Relaxed structures: Fm-3m MgSe(100) on P-4m2 InGaP2(100) [zincblende (110)]

3 cells of MgSe(100) on 2 of InGaP2(100), with [011] along [010]; the film is strained by +3.4% and −1.2% in the plane and −0.4% along its normal. The learned potential PET-MAD placed the film on the substrate, for up to three pairs of terminations. DFT then relaxed up to 6 Å on each side of the interface, with the rest of the substrate held and the rest of the film rigid, and the same atoms of each slab alone.

The interface (12 Ga, 12 In, 21 Mg, 24 P and 21 Se atoms), relaxed in r2SCAN+rVV10:
90
Lattice="3.9847 0 0 0 11.4185 0 0 0 56" pbc="T T F"
P 3.98 1.449 7.407
P 3.98 7.159 7.407
Ga 1.989 2.497 8.101
Ga 1.989 8.206 8.101
In 0.002 0.016 9.544
In 0.002 5.725 9.544
P 1.992 4.179 9.719
P 1.992 9.888 9.719
P 0.002 1.523 11.628
P 0.002 7.232 11.628
Ga 1.995 2.837 11.692
Ga 1.995 8.547 11.692
In 0 0 13.65
P 1.992 4.161 13.65
In 0 5.709 13.65
P 1.992 9.87 13.65
P 0 1.548 15.643
Ga 1.992 2.855 15.643
P 0 7.257 15.643
Ga 1.992 8.564 15.643
In 0 0 17.635
P 1.992 4.161 17.635
In 0 5.709 17.635
P 1.992 9.87 17.635
P 0 1.548 19.628
Ga 1.992 2.855 19.628
P 0 7.257 19.628
Ga 1.992 8.564 19.628
In 0 0 21.62
P 1.992 4.161 21.62
In 0 5.709 21.62
P 1.992 9.87 21.62
P 0 1.548 23.612
Ga 1.992 2.855 23.612
P 0 7.257 23.612
Ga 1.992 8.564 23.612
P 1.991 9.958 25.537
P 1.992 4.087 25.637
In 3.984 5.637 25.571
In 3.984 0.088 25.67
P 3.983 7.31 27.443
Ga 1.991 8.566 27.417
Ga 1.991 2.899 27.74
P 3.983 1.559 27.789
In 3.983 5.775 29.39
In 3.983 11.046 29.437
P 1.99 9.572 29.507
P 1.99 4.308 29.617
Se 3.982 6.83 31.982
Mg 1.99 8.736 32.014
Mg 1.99 4.743 32.214
Se 3.982 10.794 32.273
Se 3.982 2.946 32.4
Mg 1.99 1.198 32.561
Se 1.99 8.728 34.849
Mg 3.982 6.838 34.937
Mg 3.982 3.047 35.011
Se 1.99 4.985 34.952
Mg 3.982 10.641 35.008
Se 1.99 1.103 35.125
Mg 1.989 1.13 37.709
Se 3.982 3.033 37.709
Mg 1.989 4.936 37.709
Se 3.982 6.839 37.709
Mg 1.989 8.742 37.709
Se 3.982 10.645 37.709
Se 1.989 1.13 40.423
Mg 3.982 3.033 40.423
Se 1.989 4.936 40.423
Mg 3.982 6.839 40.423
Se 1.989 8.742 40.423
Mg 3.982 10.645 40.423
Mg 1.989 1.13 43.137
Se 3.982 3.033 43.137
Mg 1.989 4.936 43.137
Se 3.982 6.839 43.137
Mg 1.989 8.742 43.137
Se 3.982 10.645 43.137
Se 1.987 1.126 45.809
Se 1.987 4.932 45.809
Se 1.987 8.739 45.809
Mg 3.984 3.034 45.91
Mg 3.984 6.84 45.91
Mg 3.984 10.646 45.91
Mg 1.995 1.127 48.426
Mg 1.995 4.933 48.426
Mg 1.995 8.739 48.426
Se 0.003 3.026 48.632
Se 0.003 6.832 48.632
Se 0.003 10.639 48.632

The strained slab of Fm-3m MgSe(100) alone (21 Mg and 21 Se atoms), relaxed in r2SCAN+rVV10:
42
Lattice="3.9847 0 0 0 11.4185 0 0 0 30.24" pbc="T T F"
Se 3.979 3.046 6.889
Se 3.979 6.852 6.889
Se 3.979 10.658 6.889
Mg 1.987 1.143 7.118
Mg 1.987 4.949 7.118
Mg 1.987 8.755 7.118
Mg 3.98 3.046 9.631
Mg 3.98 6.853 9.631
Mg 3.98 10.659 9.631
Se 1.988 1.143 9.722
Se 1.988 4.949 9.722
Se 1.988 8.755 9.722
Mg 1.989 1.145 12.406
Se 3.981 3.048 12.406
Mg 1.989 4.951 12.406
Se 3.981 6.854 12.406
Mg 1.989 8.757 12.406
Se 3.981 10.66 12.406
Se 1.989 1.145 15.12
Mg 3.981 3.048 15.12
Se 1.989 4.951 15.12
Mg 3.981 6.854 15.12
Se 1.989 8.757 15.12
Mg 3.981 10.66 15.12
Mg 1.989 1.145 17.834
Se 3.981 3.048 17.834
Mg 1.989 4.951 17.834
Se 3.981 6.854 17.834
Mg 1.989 8.757 17.834
Se 3.981 10.66 17.834
Se 1.987 1.141 20.506
Se 1.987 4.947 20.506
Se 1.987 8.754 20.506
Mg 3.984 3.049 20.608
Mg 3.984 6.855 20.608
Mg 3.984 10.661 20.608
Mg 1.995 1.142 23.123
Mg 1.995 4.949 23.123
Mg 1.995 8.755 23.123
Se 0.003 3.041 23.33
Se 0.003 6.848 23.33
Se 0.003 10.654 23.33

The interface (12 Ga, 12 In, 21 Mg, 24 P and 21 Se atoms), relaxed in r2SCAN+rVV10:
90
Lattice="3.9847 0 0 0 11.4185 0 0 0 56" pbc="T T F"
P 1.987 3.951 7.505
P 1.987 9.66 7.505
In 3.978 5.305 8.072
In 3.978 11.014 8.072
P 0.001 1.534 9.645
Ga 1.994 2.845 9.615
P 0.001 7.243 9.645
Ga 1.994 8.554 9.615
P 1.992 4.134 11.645
P 1.992 9.843 11.645
In 0.001 5.697 11.677
In 0.001 11.406 11.677
P 0 1.548 13.646
Ga 1.992 2.855 13.646
P 0 7.257 13.646
Ga 1.992 8.564 13.646
In 0 0 15.638
P 1.992 4.161 15.638
In 0 5.709 15.638
P 1.992 9.87 15.638
P 0 1.548 17.63
Ga 1.992 2.855 17.63
P 0 7.257 17.63
Ga 1.992 8.564 17.63
In 0 0 19.623
P 1.992 4.161 19.623
In 0 5.709 19.623
P 1.992 9.87 19.623
P 0 1.548 21.615
Ga 1.992 2.855 21.615
P 0 7.257 21.615
Ga 1.992 8.564 21.615
In 0 0 23.607
P 1.992 4.161 23.607
In 0 5.709 23.607
P 1.992 9.87 23.607
Ga 1.991 2.778 25.55
P 3.983 7.337 25.56
Ga 1.991 8.628 25.625
P 3.983 1.468 25.661
P 1.989 4.215 27.41
In 3.982 5.696 27.442
P 1.989 9.871 27.716
In 3.982 0.031 27.797
Ga 1.988 2.937 29.355
Ga 1.988 8.156 29.368
P 3.981 6.958 29.591
P 3.981 1.737 29.675
Se 1.988 4.152 31.791
Mg 3.98 6.035 31.991
Mg 3.98 2.111 32.199
Se 1.988 8.162 32.166
Se 1.988 0.293 32.348
Mg 3.98 9.955 32.46
Se 3.98 6.062 34.77
Mg 1.988 0.37 34.932
Se 3.98 2.337 34.899
Mg 1.988 4.179 34.859
Mg 1.988 8 34.888
Se 3.98 9.859 35.053
Se 1.988 0.375 37.633
Mg 3.981 2.278 37.633
Se 1.988 4.181 37.633
Mg 3.981 6.085 37.633
Se 1.988 7.988 37.633
Mg 3.981 9.891 37.633
Mg 1.988 0.375 40.347
Se 3.981 2.278 40.347
Mg 1.988 4.181 40.347
Se 3.981 6.085 40.347
Mg 1.988 7.988 40.347
Se 3.981 9.891 40.347
Se 1.988 0.375 43.061
Mg 3.981 2.278 43.061
Se 1.988 4.181 43.061
Mg 3.981 6.085 43.061
Se 1.988 7.988 43.061
Mg 3.981 9.891 43.061
Se 3.979 2.275 45.733
Se 3.979 6.081 45.733
Se 3.979 9.887 45.733
Mg 1.991 0.377 45.835
Mg 1.991 4.183 45.835
Mg 1.991 7.989 45.835
Mg 0.002 2.276 48.35
Mg 0.002 6.082 48.35
Mg 0.002 9.888 48.35
Se 1.995 0.369 48.556
Se 1.995 4.175 48.556
Se 1.995 7.981 48.556
